Relaxed structures: Zn0.1875Cd0.8125Se/Cd0.1875Mg0.8125S0.25Se0.75 on Zn0.375Cd0.625Se(001)

Each layer is strained to the substrate's lattice, and an alloy is one quasirandom cell.

Bulk Cd0.1875Mg0.8125S0.25Se0.75, strained in its (001) plane (3 Cd, 13 Mg, 4 S and 12 Se atoms), relaxed in r2SCAN+rVV10:
32
Lattice="8.4004 0 0 0 8.4004 0 0 0 11.6607" pbc="T T T"
Cd 0.064 0.055 0.721
Mg 4.121 0.082 0.703
Mg 0.024 4.121 0.684
Mg 4.185 4.121 0.67
Se 6.304 4.105 2.109
S 2.155 0.041 2.203
Se 6.248 0.078 2.155
Se 2.106 4.166 2.168
Mg 2.11 6.359 3.528
Mg 2.052 2.049 3.64
Cd 6.279 6.278 3.612
Mg 6.356 2.104 3.701
S 0.02 2.145 5.038
Se 4.189 2.098 5.085
Se 0.071 6.259 5.083
Se 4.119 6.305 5.138
Cd 0.003 0.068 6.543
Mg 0.02 4.117 6.521
Mg 4.186 0.024 6.579
Mg 4.185 4.179 6.579
Se 2.09 4.167 8.043
Se 6.316 4.163 8.026
Se 2.138 0.05 8.104
Se 6.257 0.041 8.085
Mg 2.108 6.293 9.467
Mg 6.297 6.294 9.471
Mg 2.103 2.129 9.596
Mg 6.296 2.112 9.604
S 0.012 2.144 10.896
S 4.187 2.096 10.936
Se 0.01 6.253 10.918
Se 4.195 6.308 10.964

A superlattice of the two layers (25 Cd, 19 Mg, 6 S, 42 Se and 4 Zn atoms), relaxed in r2SCAN:
96
Lattice="8.4004 0 0 0 8.4004 0 0 0 35.9413" pbc="T T T"
Cd 0.029 4.138 0.623
Zn 0.008 0.059 0.678
Cd 4.194 0.006 0.801
Cd 4.18 4.187 0.778
Se 1.947 0.023 2.201
Se 6.454 0.014 2.177
Se 2.048 4.191 2.305
Se 6.357 4.196 2.252
Cd 6.392 2.083 3.824
Cd 2.001 6.338 3.823
Cd 6.405 6.325 3.802
Cd 2.012 2.073 3.86
Se 4.211 2.096 5.298
Se 4.208 6.309 5.266
Se 8.397 6.303 5.548
Se 8.391 2.102 5.558
Zn -0.001 0 6.877
Zn 0 4.204 6.89
Cd 4.203 4.212 6.868
Cd 4.204 8.392 6.866
Se 1.99 0.001 8.305
Se 6.414 0.001 8.308
Se 1.986 4.203 8.333
Se 6.418 4.203 8.335
Cd 2.023 2.087 9.921
Cd 6.38 2.086 9.918
Cd 2.022 6.317 9.92
Cd 6.38 6.318 9.917
Se 4.203 2.102 11.403
Se 4.203 6.303 11.398
Se 8.399 1.995 11.623
Se 8.398 6.412 11.617
Cd 4.206 0 12.998
Cd 4.216 4.205 12.987
Zn 8.398 0 13.068
Cd 8.387 4.206 13.076
Se 2.011 8.394 14.484
Se 6.392 8.396 14.501
Se 2.133 4.218 14.592
Se 6.269 4.21 14.635
Cd 2.103 2.073 16.107
Cd 2.112 6.338 16.148
Cd 6.296 2.056 16.158
Cd 6.286 6.35 16.18
Se 0.02 2.137 17.715
Se 4.177 2.058 17.738
Se 0.013 6.276 17.738
Se 4.184 6.345 17.789
Mg 0.019 4.2 19.214
Mg 4.18 4.182 19.168
Cd 0.065 0.012 19.282
Mg 4.114 0.024 19.286
Se 6.291 4.123 20.62
Se 6.247 0.069 20.708
Se 2.108 4.192 20.685
S 2.15 0.021 20.77
Mg 2.054 2.064 22.15
Mg 2.114 6.349 22.092
Mg 6.355 2.121 22.214
Cd 6.274 6.27 22.159
S 0.018 2.151 23.545
Se 4.19 2.099 23.59
Se 0.067 6.25 23.62
Se 4.119 6.302 23.68
Mg 0.01 4.108 25.037
Mg 4.199 0.033 25.088
Cd 0.003 0.074 25.059
Mg 4.191 4.168 25.085
Se 2.092 4.155 26.53
Se 6.308 4.157 26.525
Se 2.15 0.04 26.607
Se 6.253 0.038 26.601
Mg 2.119 6.273 27.952
Mg 6.279 6.279 27.968
Mg 2.116 2.126 28.079
Mg 6.279 2.119 28.098
S 0.011 2.156 29.347
S 4.181 2.11 29.432
Se 0.008 6.238 29.376
Se 4.189 6.281 29.465
Cd 0.06 0.057 30.807
Mg 4.122 0.078 30.825
Mg 0.015 4.118 30.804
Mg 4.181 4.111 30.862
Se 6.251 0.094 32.239
S 2.147 0.036 32.287
Se 6.329 4.085 32.267
Se 2.066 4.15 32.325
Mg 2.086 6.377 33.626
Cd 6.315 6.304 33.696
Mg 2.026 2.004 33.76
Mg 6.389 2.066 33.841
Se 4.188 2.089 35.132
S 0.026 1.955 35.203
Se 4.125 6.303 35.156
Se 0.073 6.43 35.212
